Relaxed surfaces of SnCdGa2As4 (I-42m)

Miller indices refer to the conventional cell with roughly a = 5.8 Å, c = 11.7 Å. A slab's termination, or an adsorbate's site, needn't be the most stable one. Unless it was free, the lattice is the bulk crystal's, which may come from another functional.

A (110) slab (12 As, 3 Cd, 6 Ga and 3 Sn atoms), relaxed in r2SCAN+rVV10 with the first 8 atoms held:
24
Lattice="7.1804 0 0 -2.4123 6.7631 0 0 0 24.7255" pbc="T T F"
Sn 0 0 11.327
As -0.1 2.599 11.327
Cd 2.384 3.382 11.327
As 2.286 5.984 11.327
Ga 3.59 0 13.396
As 3.675 2.472 13.398
Ga -1.206 3.382 13.396
As -1.122 5.853 13.394
As -0.252 2.754 7.018
As 2.089 6.075 7.018
Cd 6.852 0.231 7.606
Sn 2.052 3.616 7.645
As 3.709 2.447 9.215
Ga -1.16 3.37 9.22
Ga 1.204 6.723 9.22
As -1.113 5.847 9.258
As -0.089 2.517 15.419
As 2.368 6.001 15.419
Sn 2.37 3.392 15.496
Cd -2.254 6.651 15.679
Ga 3.228 0.149 17.058
Ga 5.713 3.673 17.058
As 3.552 2.558 17.696
As -1.166 5.884 17.992

A (102) slab (20 As, 5 Cd, 10 Ga and 5 Sn atoms), relaxed in r2SCAN+rVV10:
40
Lattice="5.8512 0 0 0 16.5743 0 0 0 22.8274" pbc="T T F"
As 4.543 10.286 6.849
As 4.376 1.896 6.99
As 4.138 6.443 7.045
As 4.238 14.551 7.236
Cd 5.455 4.244 7.516
Ga 5.55 8.246 7.749
Sn 5.584 12.407 7.783
Ga 5.556 16.54 7.84
Sn 3.033 2.121 9.208
Ga 3.106 6.222 9.25
Cd 3.155 10.374 9.168
As 1.559 4.275 9.269
As 1.624 8.232 9.255
As 1.602 16.498 9.32
Ga 3.008 14.478 9.405
As 1.589 12.474 9.554
Ga 0.11 4.206 11.268
As 4.476 6.18 11.343
Cd 0.029 0.024 11.414
As 4.458 2.219 11.417
Sn 0.15 8.312 11.414
As 4.458 14.404 11.41
As 4.476 10.444 11.484
Ga 0.11 12.418 11.56
As 1.589 4.149 13.274
Ga 3.008 2.145 13.422
As 1.602 0.125 13.507
As 1.624 8.391 13.572
Ga 3.106 10.401 13.578
As 1.559 12.348 13.559
Sn 3.033 14.502 13.62
Cd 3.155 6.249 13.66
Ga 5.556 0.083 14.988
Sn 5.584 4.217 15.044
Ga 5.55 8.377 15.078
Cd 5.455 12.379 15.311
As 4.238 2.072 15.591
As 4.138 10.18 15.783
As 4.376 14.727 15.837
As 4.543 6.337 15.978

A (103) slab (32 As, 8 Cd, 16 Ga and 8 Sn atoms), relaxed in r2SCAN+rVV10:
64
Lattice="5.8512 0 0 0 21.1162 0 0 0 27.3893" pbc="T T F"
As 4.191 2.099 7.438
Sn 5.015 20.739 7.786
As 4.192 5.986 8.092
As 2.238 11.885 8.125
As 1.616 16.225 8.108
Ga 5.434 3.916 8.492
Ga 2.864 14.192 8.713
Cd 2.855 18.424 8.835
Cd 5.293 8.137 9.049
As 1.447 20.701 9.121
As 4.1 10.563 9.308
Ga 2.865 1.6 9.463
Ga 0.274 12.001 9.775
As 1.472 3.593 9.951
As 4.817 14.077 10.091
Sn 2.85 5.793 10.324
Sn 0.291 16.278 10.374
As 1.385 7.927 10.882
As 4.535 18.303 10.854
Ga 0.101 20.297 11.176
As 4.41 1.153 11.39
Ga 2.971 9.832 11.383
As 1.526 11.724 11.849
Cd 5.749 3.314 12.037
Cd 3.13 13.786 12.102
As 4.287 5.425 12.512
As 1.653 15.897 12.572
Ga 5.849 7.313 12.875
Ga 3.112 17.853 12.856
As 1.573 19.812 13.09
As 4.398 9.266 13.3
Sn 2.935 0.86 13.498
Sn 0.009 11.358 13.891
As 1.472 2.952 14.089
As 4.499 13.522 14.299
Ga 2.923 4.905 14.514
Ga 0.187 15.481 14.533
As 4.579 17.437 14.817
As 1.362 6.793 14.878
Cd 0.205 19.548 15.287
Cd 2.823 8.904 15.353
As 4.451 0.494 15.54
Ga 0.045 2.385 16.007
As 1.484 11.065 16
Ga 3.026 13.037 16.214
As 4.311 4.29 16.507
As 1.609 15.031 16.536
Sn 3.217 17.056 17.016
Sn 5.775 6.424 17.065
As 1.892 19.257 17.299
As 4.397 8.625 17.438
Ga 3.2 0.216 17.614
Ga 5.791 10.618 17.926
As 1.175 1.655 18.082
Cd 2.368 4.081 18.341
As 4.373 12.633 18.268
Cd 5.781 14.91 18.554
Ga 5.789 19.142 18.677
Ga 2.508 8.301 18.898
As 5.164 0.332 19.265
As 1.267 6.232 19.297
As 4.541 17.109 19.282
Sn 2.089 12.595 19.603
As 1.265 10.118 19.952

A (100) slab (16 As, 4 Cd, 8 Ga and 4 Sn atoms), relaxed in r2SCAN+rVV10 with the first 16 atoms held:
32
Lattice="5.8512 0 0 0 11.7371 0 0 0 27.544" pbc="T T F"
As 4.39 1.579 11.58
As 1.464 4.289 11.577
As 4.387 7.448 11.577
As 1.461 10.158 11.58
Sn 0 0 13.041
Ga 2.926 2.934 13.041
Cd 0 5.869 13.041
Ga 2.926 8.803 13.041
As 1.461 1.579 14.503
As 4.387 4.289 14.505
As 1.464 7.448 14.505
As 4.39 10.158 14.503
Cd 2.926 0 15.967
Ga 0 2.934 15.967
Sn 2.926 5.869 15.967
Ga 0 8.803 15.967
Cd 0.156 5.683 8.173
As 4.377 3.838 8.567
As 1.818 7.511 8.62
Ga 0.193 2.697 10.093
Sn 3.114 5.654 10.092
Cd 2.106 0.849 10.261
Ga 0.433 8.31 10.438
As 4.552 1.538 17.376
As 1.299 10.198 17.378
As 1.302 4.371 17.549
As 4.553 7.359 17.554
Ga 2.607 2.484 18.366
Ga 3.246 9.25 18.365
Sn 5.851 0 19.02
As 2.127 0.982 20.287
As 3.714 10.765 20.282
